Relaxed structures: Fm-3m Al(111) on Cmc21 WP2(111)

10 cells of Al(111) on 2 of WP2(111), with [01-1] along [1-10]; the film is strained by +3.2% and −4.4% in the plane and +0.9% along its normal. The learned potential PET-MAD placed the film on the substrate, for up to three pairs of terminations. DFT then relaxed up to 6 Å on each side of the interface, with the rest of the substrate held and the rest of the film rigid, and the same atoms of each slab alone.

The interface (60 Al, 40 P and 20 W atoms), relaxed in r2SCAN+rVV10:
120
Lattice="5.7933 0 0 1.7363 11.6667 0 0 0 38.4" pbc="T T F"
P 1.507 3.591 6.71
P 2.375 9.424 6.71
P 0.135 0.862 6.903
P 1.003 6.695 6.903
P 2.982 1.994 6.999
P 3.85 7.828 6.999
W 3.012 5.477 7.08
W 3.88 11.31 7.08
W 5.137 3.038 7.73
W 6.005 8.871 7.73
P 5.291 5.47 7.891
P 6.159 11.303 7.891
P 2.335 5.185 9.262
P 3.203 11.018 9.262
W 3.096 1.232 9.441
W 3.964 7.066 9.441
P 0.88 2.396 9.468
P 1.748 8.229 9.468
P 3.748 3.61 9.7
P 4.617 9.443 9.7
W 5.935 4.634 10.267
W 6.803 10.467 10.267
P 5.256 1.25 10.627
P 6.124 7.083 10.627
P 2.339 0.892 11.802
P 3.207 6.725 11.802
W 3.925 2.795 12.039
W 4.793 8.629 12.039
P 1.718 3.965 12.058
P 2.587 9.799 12.058
P 4.614 5.174 12.284
P 5.482 11.008 12.284
W 0.132 0.378 12.854
W 1 6.212 12.854
P 6.11 2.829 13.241
P 6.978 8.658 13.224
P 3.198 2.49 14.413
P 4.071 8.327 14.404
W 5.667 10.216 14.633
W 4.784 4.382 14.654
P 2.589 5.559 14.659
P 3.474 11.404 14.656
P 4.605 0.936 14.896
P 5.47 6.763 14.894
W 1.859 7.799 15.444
W 0.995 1.971 15.467
P 1.165 4.416 15.799
P 2.049 10.25 15.773
P 4.078 4.044 17.097
P 4.965 9.903 17.083
W 4.794 0.147 17.18
W 5.658 5.995 17.202
P 3.502 7.173 17.259
P 2.601 1.331 17.367
P 5.475 2.449 17.544
P 6.362 8.325 17.538
W 2.732 9.374 17.936
W 1.818 3.601 18.029
P 1.097 0.05 18.337
P 1.999 5.95 18.291
Al 4.416 4.998 19.655
Al 4.296 0.346 19.973
Al 5.828 7.266 19.952
Al 5.867 2.684 20.123
Al 2.972 7.41 20.054
Al 4.463 9.676 20.06
Al 3.057 2.69 20.235
Al 1.471 9.641 20.211
Al 1.485 4.936 20.384
Al 1.536 0.425 20.555
Al 3.004 5.78 22.446
Al 4.47 8.119 22.431
Al 5.716 1.12 22.535
Al 4.399 3.505 22.477
Al 5.825 5.81 22.46
Al 1.572 8.089 22.453
Al 3.072 10.419 22.537
Al 5.962 10.465 22.474
Al 2.941 1.17 22.613
Al 1.452 3.426 22.576
Al 1.401 1.892 24.849
Al 4.298 1.892 24.849
Al 2.907 4.225 24.849
Al 5.803 4.225 24.849
Al 1.516 6.559 24.849
Al 4.413 6.559 24.849
Al 3.022 8.892 24.849
Al 5.919 8.892 24.849
Al 4.528 11.226 24.849
Al 7.425 11.226 24.849
Al 1.362 0.337 27.165
Al 4.259 0.337 27.165
Al 2.868 2.67 27.165
Al 5.765 2.67 27.165
Al 1.478 5.003 27.165
Al 4.374 5.003 27.165
Al 2.983 7.337 27.165
Al 5.88 7.337 27.165
Al 1.593 9.67 27.165
Al 4.489 9.67 27.165
Al 2.815 1.066 29.472
Al 5.711 1.066 29.472
Al 1.424 3.4 29.472
Al 4.321 3.4 29.472
Al 2.93 5.733 29.472
Al 5.827 5.733 29.472
Al 1.539 8.066 29.472
Al 4.436 8.066 29.472
Al 3.045 10.4 29.472
Al 5.942 10.4 29.472
Al 1.367 1.822 31.803
Al 4.264 1.822 31.803
Al 2.873 4.156 31.803
Al 5.77 4.156 31.803
Al 1.482 6.489 31.803
Al 4.379 6.489 31.803
Al 2.988 8.822 31.803
Al 5.885 8.822 31.803
Al 4.494 11.156 31.803
Al 7.391 11.156 31.803

The slab of Cmc21 WP2(111) alone (40 P and 20 W atoms), relaxed in r2SCAN+rVV10:
60
Lattice="5.7933 0 0 1.7363 11.6667 0 0 0 25.6" pbc="T T F"
P 1.507 3.591 6.904
P 2.375 9.424 6.904
P 0.135 0.862 7.097
P 1.003 6.695 7.097
P 2.982 1.994 7.194
P 3.85 7.828 7.194
W 3.012 5.477 7.274
W 3.88 11.31 7.274
W 5.137 3.038 7.924
W 6.005 8.871 7.924
P 5.291 5.47 8.085
P 6.159 11.303 8.085
P 2.335 5.185 9.457
P 3.203 11.018 9.457
W 3.096 1.232 9.635
W 3.964 7.066 9.635
P 0.88 2.396 9.662
P 1.748 8.229 9.662
P 3.748 3.61 9.894
P 4.617 9.443 9.894
W 5.935 4.634 10.461
W 6.803 10.467 10.461
P 5.256 1.25 10.822
P 6.124 7.083 10.822
P 2.339 0.892 11.996
P 3.207 6.725 11.996
W 3.925 2.795 12.233
W 4.793 8.629 12.233
P 1.718 3.965 12.252
P 2.587 9.799 12.252
P 4.614 5.174 12.478
P 5.482 11.008 12.478
W 0.132 0.378 13.048
W 1 6.212 13.048
P 6.11 2.819 13.423
P 6.978 8.653 13.423
P 3.201 2.493 14.608
P 4.069 8.326 14.608
W 4.806 4.374 14.825
P 2.623 5.596 14.837
W 5.674 10.208 14.825
P 3.491 11.43 14.837
P 4.608 0.937 15.101
P 5.476 6.77 15.101
W 0.986 1.956 15.654
W 1.854 7.79 15.654
P 1.214 4.423 15.947
P 2.082 10.257 15.947
P 4.076 4.064 17.276
P 4.944 9.897 17.276
W 4.826 0.17 17.384
W 5.694 6.003 17.384
P 2.59 1.372 17.785
P 5.503 2.475 17.75
P 3.458 7.205 17.786
P 6.371 8.308 17.75
W 1.799 3.679 18.023
W 2.667 9.513 18.023
P 1.021 0.059 18.7
P 1.889 5.892 18.7

The strained slab of Fm-3m Al(111) alone (60 Al atoms), relaxed in r2SCAN+rVV10:
60
Lattice="5.7933 0 0 1.7363 11.6667 0 0 0 25.6" pbc="T T F"
Al 1.395 0.347 6.942
Al 4.291 0.347 6.942
Al 2.901 2.68 6.942
Al 5.797 2.68 6.942
Al 1.51 5.014 6.942
Al 4.407 5.014 6.943
Al 3.016 7.347 6.942
Al 5.912 7.347 6.942
Al 1.625 9.68 6.942
Al 4.522 9.681 6.942
Al 2.841 1.115 9.305
Al 5.738 1.115 9.305
Al 1.45 3.448 9.305
Al 4.347 3.448 9.305
Al 2.956 5.782 9.305
Al 5.853 5.782 9.305
Al 1.565 8.115 9.305
Al 4.462 8.115 9.305
Al 3.071 10.448 9.305
Al 5.968 10.448 9.305
Al 1.404 1.859 11.641
Al 4.301 1.859 11.641
Al 2.91 4.192 11.641
Al 5.807 4.192 11.641
Al 1.52 6.526 11.641
Al 4.416 6.526 11.641
Al 3.025 8.859 11.641
Al 5.922 8.859 11.641
Al 4.531 11.192 11.641
Al 7.428 11.192 11.641
Al 1.366 0.303 13.957
Al 4.263 0.303 13.957
Al 2.872 2.636 13.957
Al 5.769 2.636 13.957
Al 1.481 4.97 13.957
Al 4.378 4.97 13.957
Al 2.987 7.303 13.957
Al 5.884 7.303 13.957
Al 1.596 9.637 13.957
Al 4.493 9.637 13.957
Al 2.818 1.033 16.264
Al 5.715 1.033 16.264
Al 1.428 3.366 16.264
Al 4.324 3.366 16.264
Al 2.934 5.7 16.264
Al 5.83 5.7 16.264
Al 1.543 8.033 16.264
Al 4.439 8.033 16.264
Al 3.049 10.366 16.264
Al 5.945 10.366 16.264
Al 1.371 1.789 18.595
Al 4.267 1.789 18.595
Al 2.876 4.122 18.595
Al 5.773 4.122 18.595
Al 1.486 6.456 18.595
Al 4.382 6.456 18.595
Al 2.992 8.789 18.595
Al 5.888 8.789 18.595
Al 4.498 11.122 18.595
Al 7.394 11.122 18.595
